Relaxed structures: K0.5Ag0.5NbO3/NaSbO3 on NdGaO3(001)

Each layer is strained to the substrate's lattice, and an alloy is one ordered cell. In a superlattice, the layers' middles were held while the interfaces relaxed.

A superlattice of the two layers (Ag6K5Na13Nb11O72Sb13), relaxed in r2SCAN:
120
Lattice="5.47 0 0 0 5.47 0 0 0 46.9917" pbc="T T T"
Nb 5.466 0.02 0.018
Sb 2.748 2.74 0.029
O 3.925 1.178 0.116
O 4.328 3.882 0.309
O 0.152 0.15 2.028
Ag 0 2.674 2.044
O 2.468 2.659 2.009
K 2.765 5.4 2.015
O 4.255 3.953 3.808
O 3.93 1.221 3.988
Nb 2.702 2.682 4.034
Nb 0.002 5.405 4.014
O 1.565 4.316 4.052
O 1.163 1.574 4.276
K 2.704 0.034 6.031
O 2.918 2.834 6.023
Ag 5.423 2.753 6.042
O 5.356 5.295 6.038
O 1.184 1.551 7.806
Nb 0 0 8.038
O 3.918 1.183 8.038
Nb 2.735 2.735 8.038
O 1.552 4.287 8.038
O 4.286 3.919 8.269
O 0.107 0.184 10.047
O 2.551 2.628 10.047
Ag 0.028 2.707 10.047
K 2.775 5.43 10.047
O 4.286 3.919 11.825
Nb 0 0 12.056
O 3.918 1.183 12.056
Nb 2.735 2.735 12.056
O 1.552 4.287 12.056
O 1.184 1.551 12.288
K 2.695 0.04 14.066
O 2.919 2.842 14.066
Ag 5.442 2.763 14.066
O 5.363 5.286 14.066
O 1.165 1.578 15.835
O 3.93 1.221 16.098
Nb 2.707 2.686 16.061
O 1.568 4.32 16.067
Nb 5.469 5.405 16.091
O 4.261 3.949 16.302
O 0.127 0.166 18.083
Ag 0.032 2.679 18.059
O 2.514 2.656 18.094
K 2.758 5.428 18.091
O 4.358 3.85 19.779
Nb 5.44 0.056 20.105
O 3.888 1.115 20.058
Nb 2.756 2.797 20.08
O 1.607 4.292 20.247
O 1.23 1.492 20.31
Na 2.72 0.16 22.044
Ag 0.027 2.814 22.014
O 3.09 2.747 22.061
O 5.151 5.307 22.071
O 1.15 1.601 23.66
O 1.68 4.388 23.75
Sb 2.759 2.745 24.007
Sb 0.023 5.449 24.011
O 3.876 1.126 24.272
O 4.359 3.874 24.396
O 0.475 0.148 25.93
Na 5.449 2.533 25.941
O 2.277 2.82 25.926
Na 2.781 5.287 25.907
O 3.869 1.134 27.502
O 4.35 3.869 27.505
Sb 0.005 0 27.845
Sb 2.743 2.732 27.844
O 1.136 1.595 28.194
O 1.613 4.33 28.175
Na 2.697 0.194 29.757
O 3.218 2.614 29.761
Na 0.043 2.931 29.76
O 4.994 5.345 29.76
O 1.131 1.595 31.331
O 1.604 4.33 31.331
Sb 0 0 31.676
Sb 2.735 2.735 31.676
O 3.866 1.14 32.02
O 4.339 3.875 32.02
O 0.482 0.122 33.59
Na 5.429 2.538 33.59
O 2.253 2.857 33.59
Na 2.776 5.273 33.59
O 3.866 1.14 35.16
O 4.339 3.875 35.16
Sb 0 0 35.505
Sb 2.735 2.735 35.505
O 1.131 1.595 35.849
O 1.604 4.33 35.849
Na 2.694 0.197 37.419
O 3.217 2.613 37.419
Na 0.041 2.932 37.419
O 4.988 5.348 37.419
O 1.133 1.596 38.984
O 1.605 4.331 38.991
Sb 0.001 0.002 39.33
Sb 2.736 2.735 39.333
O 3.868 1.141 39.68
O 4.341 3.876 39.677
O 0.482 0.136 41.242
Na 5.434 2.539 41.245
O 2.258 2.848 41.246
Na 2.779 5.276 41.256
O 4.347 3.87 42.81
O 3.86 1.13 42.86
Sb 2.736 2.738 43.163
Sb 0.009 5.465 43.151
O 1.128 1.605 43.511
O 1.622 4.346 43.48
Na 2.731 0.153 45.093
O 3.175 2.707 45.08
Na 0.031 2.889 45.119
O 5.111 5.342 45.076
O 1.222 1.525 46.737
O 1.575 4.287 46.812
